Relaxed structures: amorphous Ge24Sb10Ga8Se58

A learned potential made each cell by melting and quenching, and set its density. DFT then relaxed only the atoms.

A cell of the glass (Ga6Ge19Sb8Se46), relaxed in r2SCAN-D3:
79
Lattice="13.1222 0 0 0 13.1222 0 0 0 13.1222" pbc="T T T"
Se 8.063 1.389 0.127
Ge 3.798 7.214 0.09
Se 7.579 11.135 0.081
Se 12.218 1.152 0.153
Sb 6.918 3.804 0.471
Ga 12.996 5.112 0.511
Se 9.732 8.244 0.464
Se 0.312 7.477 0.649
Ge 4.528 0.936 1.031
Se 10.632 4.351 0.962
Ge 7.471 8.972 1.082
Se 4.15 10.25 1.391
Ge 5.8 11.943 1.374
Se 1.407 3.767 1.697
Se 2.421 0.342 1.843
Sb 10.498 1.89 2.093
Se 5.256 2.848 2.212
Se 4.002 6.393 2.675
Se 10.608 11.354 2.688
Se 0.851 10.384 3.097
Se 7.439 5.975 3.251
Ge 1.979 5.244 3.43
Ge 3.105 11.56 3.352
Ge 6.434 9.157 3.473
Sb 9.729 7.196 3.657
Se 6.479 11.688 3.778
Se 0.139 6.637 3.877
Se 12.004 1.974 4.229
Ge 3.982 8.406 4.211
Se 8.164 2.322 4.259
Ga 8.85 11.304 4.262
Sb 12.24 11.727 4.752
Ge 1.264 8.643 4.919
Ge 8.043 4.606 5.119
Se 8.398 9.02 5.109
Se 2.587 3.779 5.182
Se 10.186 5.504 5.546
Ge 10.035 1.648 5.598
Se 11.933 9.297 6.046
Se 4.68 7.124 6.116
Se 9.679 12.462 6.229
Se 0.937 0.549 6.591
Se 6.651 4.559 6.968
Sb 2.3 5.199 7.334
Se 2.352 10.176 7.35
Se 12.823 4.665 7.487
Se 10.074 2.77 7.633
Se 4.821 0.343 7.662
Ga 4.31 8.865 7.702
Se 6.453 9.959 7.808
Ga 2.671 12.486 7.787
Ge 7.504 2.375 7.858
Ga 12.085 9.538 8.499
Sb 0.576 1.997 8.735
Se 2.951 3.163 8.798
Ge 5.755 11.84 9.066
Ga 12.315 5.629 9.617
Se 0.429 7.814 9.584
Se 9.882 9.612 9.601
Ge 12.991 11.592 9.735
Se 7.824 12.69 9.843
Se 11.162 0.046 9.901
Sb 4.943 5.289 9.884
Se 4.025 7.791 9.96
Se 1.803 13.004 10.079
Se 7.337 3.376 10.195
Se 9.991 5.796 10.279
Ge 6.194 9.006 10.535
Se 4.589 10.933 10.879
Ge 6.859 1.294 11.2
Ge 10.233 7.954 11.258
Se 0.156 4.178 11.37
Se 4.526 1.301 11.782
Ge 10.944 3.097 11.806
Ge 12.579 8.348 11.779
Se 13.098 10.719 12.11
Se 4.225 4.821 12.294
Sb 10.774 12.26 12.287
Se 6.326 7.322 12.964

A cell of the glass (Ga6Ge19Sb8Se46), relaxed in r2SCAN-D3:
79
Lattice="13.1222 0 0 0 13.1222 0 0 0 13.1222" pbc="T T T"
Se 8.146 5.41 0.174
Sb 0.556 7.605 0.328
Se 5.907 2.04 0.38
Se 11.14 7.758 0.463
Ge 8.001 3.111 0.608
Se 4.204 7.324 0.665
Ge 6.242 9.001 0.741
Ge 0.8 4.939 0.865
Se 11.84 3.901 1.246
Ge 0.376 0.349 1.298
Se 9.353 11.829 1.334
Se 12.892 11.121 1.397
Se 2.7 0.404 1.853
Se 5.427 10.972 2.125
Ge 2.142 10.616 2.338
Se 8.98 2.537 2.648
Ge 3.044 6.782 2.619
Ge 7.381 12.805 2.581
Se 7.721 8.265 2.677
Se 2.064 4.648 2.915
Se 1.049 8.122 2.915
Ge 9.755 10.054 3.059
Se 12.278 1.061 3.157
Ge 9.443 4.892 3.436
Ge 12.199 11.789 3.802
Ga 2.593 0.299 4.277
Sb 6.39 9.855 4.325
Se 4.483 7.218 4.435
Se 8.388 11.543 4.599
Ge 12.331 6.03 4.708
Se 1.481 11.247 4.713
Ge 6.043 2.262 4.772
Se 7.398 5.113 4.964
Se 4.775 13.078 5.258
Se 10.918 3.992 5.505
Se 1.522 1.924 5.614
Sb 11.583 8.472 5.932
Se 8.037 1.534 6.122
Se 1.393 5.768 6.185
Se 9.045 7.987 6.182
Sb 2.845 7.988 6.31
Ge 8.666 3.767 6.376
Se 4.744 3.555 6.726
Sb 3.304 1.419 7.404
Se 6.8 11.175 7.535
Se 10.572 11.219 7.508
Se 4.886 7.079 7.613
Ge 8.695 9.757 7.739
Sb 0 5.811 8.487
Se 12.15 8.243 8.501
Se 0.693 12.575 8.636
Ga 6.08 3.376 8.716
Se 8.253 4.545 8.652
Se 11.148 1.623 8.804
Ge 1.245 10.171 8.914
Se 1.577 2.941 9.103
Se 6.176 1.103 9.271
Sb 9.546 12.765 9.341
Se 4.057 10.04 9.713
Se 8.063 8.655 9.806
Ga 6.478 10.494 9.776
Ga 9.943 3.24 10.046
Sb 4.549 7.429 10.142
Se 1.912 6.584 10.31
Ge 2.756 4.21 10.625
Se 5.107 4.527 10.619
Se 11.19 5.142 10.745
Ge 1.096 12.829 10.959
Se 10.734 11.343 11.162
Se 3.356 0.079 11.42
Se 0.947 10.444 11.427
Ga 6.818 1.07 11.516
Se 9.142 1.865 11.937
Se 6.779 11.716 11.852
Ge 3.523 10.83 12.091
Se 12.864 1.172 12.268
Ge 8.925 10.308 12.402
Se 2.567 3.759 12.912
Ga 10.559 5.479 13.053

A cell of the glass (Ga6Ge19Sb8Se46), relaxed in r2SCAN-D3:
79
Lattice="13.1222 0 0 0 13.1222 0 0 0 13.1222" pbc="T T T"
Se 11.327 10.602 0.133
Ge 11.889 1.944 1.107
Se 4.483 3.327 1.119
Ge 9.946 4.876 1.126
Sb 4.127 10.231 1.104
Ge 7.569 3.901 1.214
Se 10.601 7.166 1.421
Se 1.549 10.34 1.557
Se 3.986 6.882 1.738
Ga 4.661 0.951 1.817
Ga 1.108 12.614 1.977
Ge 10.1 11.622 2.188
Se 7.479 8.871 2.446
Se 6.738 0.476 2.731
Ge 3.343 4.755 2.678
Se 1.023 4.349 2.809
Se 12.014 0.059 2.855
Se 11.028 3.759 3.136
Se 2.68 0.8 3.265
Se 7.479 5.182 3.416
Sb 9.309 7.479 3.632
Se 11.026 9.77 3.761
Se 4.397 10.498 3.91
Ge 3.962 7.781 4.134
Se 1.519 8.128 4.265
Ge 6.612 9.859 4.42
Ge 6.212 2.172 4.494
Ge 9.196 4.004 4.649
Se 3.91 4.68 4.997
Ga 1.568 4.138 5.169
Se 7.929 11.684 5.187
Se 8.586 1.883 5.525
Ga 3.091 0.413 5.649
Sb 0.387 10.946 5.576
Ge 9.997 10.69 5.747
Se 6.252 8.209 6.114
Se 1.147 1.927 6.248
Se 5.237 0.891 6.38
Ge 1.334 7.485 6.489
Se 11.416 12.364 6.542
Se 9.579 5.122 6.651
Se 0.252 5.413 6.739
Se 2.432 11.636 6.93
Se 9.74 8.9 7.302
Se 12.885 9.09 7.344
Ge 8.257 3.252 7.732
Ge 7.473 9.235 7.862
Se 3.134 7.742 8.036
Ga 1.982 2.375 8.441
Se 6.53 11.358 8.476
Se 3.921 3.896 8.614
Se 10.173 2.126 9.082
Ge 1.806 5.62 9.348
Ge 1.575 9.319 9.413
Se 3.345 0.531 9.501
Se 7.137 8.013 9.868
Se 9.862 11.159 9.929
Se 12.896 12.545 9.878
Se 0.484 3.234 10.088
Se 0.08 7.629 10.534
Ge 7.79 12.443 10.478
Ge 4.041 2.575 10.642
Ge 5.713 9.952 10.592
Sb 7.435 4.438 10.799
Ge 9.741 3.01 11.212
Sb 1.895 12.184 11.272
Se 6.244 2.226 11.436
Se 3.276 5.736 11.536
Ga 11.243 12.401 11.559
Se 3.358 9.026 11.756
Sb 9.417 9.306 11.786
Sb 2.086 3.483 12.267
Se 11.362 4.463 12.284
Se 7.355 10.771 12.503
Se 9.901 1.003 12.731
Sb 1.588 7.371 12.721
Se 7.095 5.872 12.85
Se 0.894 0.76 13.043
Se 4.456 12.586 13.046

A cell of the glass (Ga7Ge19Sb7Se45), relaxed in r2SCAN-D3:
78
Lattice="13.0478 0 0 0 13.0478 0 0 0 13.0478" pbc="T T T"
Se 12.874 12.036 0.161
Ga 11.806 2.808 0.444
Ge 10.578 12.363 0.494
Se 6.617 0.563 1.105
Se 4.658 6.791 1.122
Se 9.962 1.513 1.193
Sb 11.89 7.183 1.194
Se 8.262 7.451 1.163
Se 10.636 4.845 1.353
Ge 2.926 11.02 1.539
Ge 5.537 11.491 1.607
Se 0.741 2.695 1.778
Ge 1.102 0.018 1.97
Se 9.704 10.899 2.066
Se 4.063 2.722 2.541
Ge 2.593 7.008 2.509
Sb 6.062 6.835 3.228
Se 7.504 4.589 3.347
Se 6.575 10.308 3.418
Se 2.661 9.475 3.468
Ge 10.032 0.083 3.611
Se 12.525 7.136 3.646
Ge 6.096 2.784 3.813
Ga 12.905 2.191 3.979
Se 12.713 12.817 4.041
Se 6.96 0.64 4.143
Se 10.617 2.889 4.262
Ge 3.276 3.715 4.531
Se 3.747 6.101 4.65
Ge 10.382 6.024 4.686
Ga 4.588 10.282 4.761
Se 3.738 12.53 5.249
Se 9.021 8.043 5.445
Se 1.287 3.198 5.625
Sb 10.789 9.804 5.75
Se 9.114 11.84 5.805
Se 5.126 3.154 6.011
Ge 5.725 0.603 6.353
Ge 10.696 3.089 6.617
Se 5.203 8.84 6.581
Se 1.363 9.531 7.043
Se 11.239 5.298 7.083
Se 8.557 2.33 7.354
Sb 1.946 12.424 7.488
Se 12.014 1.353 7.621
Se 2.681 5.65 7.962
Sb 9.803 0 8.052
Ge 3.483 9.082 8.162
Se 10.645 10.023 8.35
Se 3.088 1.832 8.516
Ge 8.54 6.733 8.877
Se 6.623 4.856 9.033
Ga 12.942 9.89 8.977
Se 3.935 11.387 8.973
Ge 2.046 3.926 9.516
Ge 3.57 7.031 9.691
Se 0.407 12.062 9.887
Se 6.509 1.02 10.101
Se 7.168 8.414 10.113
Sb 8.21 3.217 10.344
Ge 12.823 4.731 10.618
Se 12.592 8.229 10.607
Ga 4.207 1.673 10.667
Se 9.886 5.844 10.895
Ga 2.464 11.525 10.992
Ge 5.536 5.922 11.092
Se 12.243 2.484 11.228
Ge 1.682 7.626 11.309
Se 3.736 3.969 11.38
Se 9.545 12.227 11.369
Ga 7.27 12.767 12.05
Sb 8.526 9.249 12.15
Se 3.28 0.251 12.316
Se 2.898 9.508 12.288
Se 6.231 10.523 12.429
Se 7.214 3.782 12.779
Ge 8.794 5.495 12.969
Se 1.013 5.945 12.975

A cell of the glass (Ga6Ge19Sb8Se46), relaxed in r2SCAN-D3:
79
Lattice="13.1222 0 0 0 13.1222 0 0 0 13.1222" pbc="T T T"
Se 0.808 11.871 0.033
Ge 8.381 3.776 0.24
Se 6.681 5.375 0.349
Se 8.327 8.914 0.711
Ge 11.774 11.157 0.729
Se 1.495 7.694 0.851
Se 10.542 4.472 1.006
Se 6.171 11.906 1.059
Se 10.134 12.768 1.192
Ge 5.898 1.181 1.46
Ge 1.177 4.895 1.453
Ga 8.441 11.171 1.688
Se 8.029 2.076 1.873
Se 1.127 1.966 2.037
Se 12.094 9.601 2.434
Ga 2.945 8.641 2.49
Se 3.464 4.861 2.638
Se 2.829 11.102 2.71
Se 5.237 8.264 2.922
Sb 9.512 8.073 2.963
Ge 2.981 2.616 3.336
Se 4.841 1.22 3.636
Se 12.944 5.243 3.715
Sb 5.424 10.757 3.695
Ga 13.093 2.843 4.038
Se 7.89 5.979 3.974
Se 8.37 10.232 4
Se 1.34 8.183 4.302
Se 11.143 1.583 4.363
Ge 11.335 10.878 4.557
Ge 2.06 10.377 4.891
Sb 2.171 5.529 5.202
Se 1.964 2.728 5.532
Se 0.371 11.794 5.515
Se 11.183 8.548 5.632
Sb 9.624 5.289 5.766
Se 4.103 9.639 6.039
Ge 6.3 7.139 6.06
Se 5.038 5.011 6.16
Sb 7.032 0.1 6.53
Ge 10.296 1.738 6.569
Se 8.348 3.101 6.601
Se 9.542 12.642 6.995
Ge 13.112 8.622 7.213
Se 3.118 12.996 7.185
Se 0.845 6.156 7.659
Se 8.308 6.475 7.701
Ge 9.213 8.893 7.843
Ge 4.034 11.009 8.01
Se 12.037 2.294 8.155
Ge 4.707 2.073 8.523
Ge 4.114 5.383 8.522
Se 6.403 11.595 8.482
Sb 11.582 5.57 8.614
Se 5.167 7.703 8.655
Se 11.348 8.181 9.081
Ga 2.096 0.284 9.332
Se 0.01 12.031 9.255
Se 2.413 2.573 9.567
Se 5.993 4.035 9.74
Sb 11.21 0.616 10.023
Se 1.887 8.81 10.341
Ge 4.173 9.966 10.309
Se 8.103 9.192 10.361
Sb 5.721 0.285 10.459
Ge 6.629 7.117 10.573
Se 12.436 5.432 11.033
Se 9.014 3.256 11.075
Se 3.408 12.315 11.121
Ga 0.412 10.561 11.22
Se 2.859 5.055 11.691
Se 11.153 10.223 11.722
Ge 9.76 8.063 11.825
Se 12.523 1.694 11.995
Ge 11.189 3.652 11.974
Ga 5.146 4.222 11.989
Ge 2.995 7.341 12.161
Se 5.104 8.176 12.52
Se 4.483 2.017 12.893

A cell of the glass (Ga6Ge19Sb8Se46), relaxed in r2SCAN-D3:
79
Lattice="13.1222 0 0 0 13.1222 0 0 0 13.1222" pbc="T T T"
Ge 11.168 11.815 0.278
Ge 0.704 12.384 0.325
Se 2.918 2.911 0.448
Se 10.667 9.052 0.399
Se 6.959 7.722 0.549
Ga 8.898 12.933 0.451
Ga 4.489 8.359 0.612
Ge 13.011 8.309 0.739
Ge 4.199 4.822 0.813
Ge 0.076 5.802 1.092
Se 12.509 1.233 1.246
Se 7.076 11.565 1.296
Se 3.168 12.652 1.482
Se 8.462 1.745 1.888
Se 10.766 5.726 2.28
Sb 4.22 1.801 2.445
Se 0.743 9.639 2.662
Se 4.555 9.309 2.763
Se 10.768 11.517 2.776
Se 4.709 4.994 3.081
Ge 12.431 0.049 3.305
Sb 8.245 5.81 3.707
Ga 2.664 8.276 3.664
Sb 2.084 5.74 3.791
Se 8.208 8.469 3.876
Sb 2.003 12.487 3.864
Sb 8.468 0.556 4.114
Sb 11.709 8.994 4.093
Se 2.475 1.857 4.354
Sb 11.911 4.824 4.44
Se 11.11 1.425 4.85
Se 5.511 12.039 5.024
Se 6.775 2.159 5.223
Se 13.079 6.993 5.316
Se 9.669 5.114 5.727
Ge 6.836 8.275 5.764
Se 6.311 5.968 5.971
Se 2.859 9.112 6.051
Ge 5.101 10.041 6.17
Se 12.245 10.396 6.184
Se 3.064 4.642 6.469
Ge 1.463 11.263 6.574
Ge 6.372 0.33 6.991
Ge 10.989 13.084 6.989
Se 8.475 8.57 7.566
Se 0.099 1.037 7.814
Se 4.034 0.701 7.894
Se 12.358 4.932 7.884
Se 9.616 1.994 8.11
Ge 3.925 3.015 8.16
Ge 7.758 5.858 8.217
Ge 1.571 5.097 8.302
Se 5.206 10.552 8.541
Ga 11.847 2.851 8.846
Se 6.287 3.433 8.935
Se 2.028 7.311 8.976
Se 1.551 10.82 8.978
Ge 6.86 9.051 9.238
Se 11.594 8.516 9.456
Se 5.834 6.93 9.729
Ge 0.278 12.638 9.713
Se 2.294 3.489 9.892
Se 11.095 11.994 10.085
Ge 9.99 1.029 10.295
Ge 0.324 7.61 10.589
Se 8.362 10.012 10.878
Sb 5.618 2.392 11.132
Se 9.359 5.93 11.108
Se 11.395 2.665 11.179
Ga 10.17 8.151 11.302
Se 7.923 0.602 11.376
Se 1.449 0.495 11.452
Ga 7.147 6.328 11.711
Se 12.938 5.601 11.758
Se 4.628 9.985 11.929
Se 1.114 9.313 12.097
Se 6.397 4.267 12.848
Ge 6.8 9.994 12.754
Se 3.112 6.62 12.926
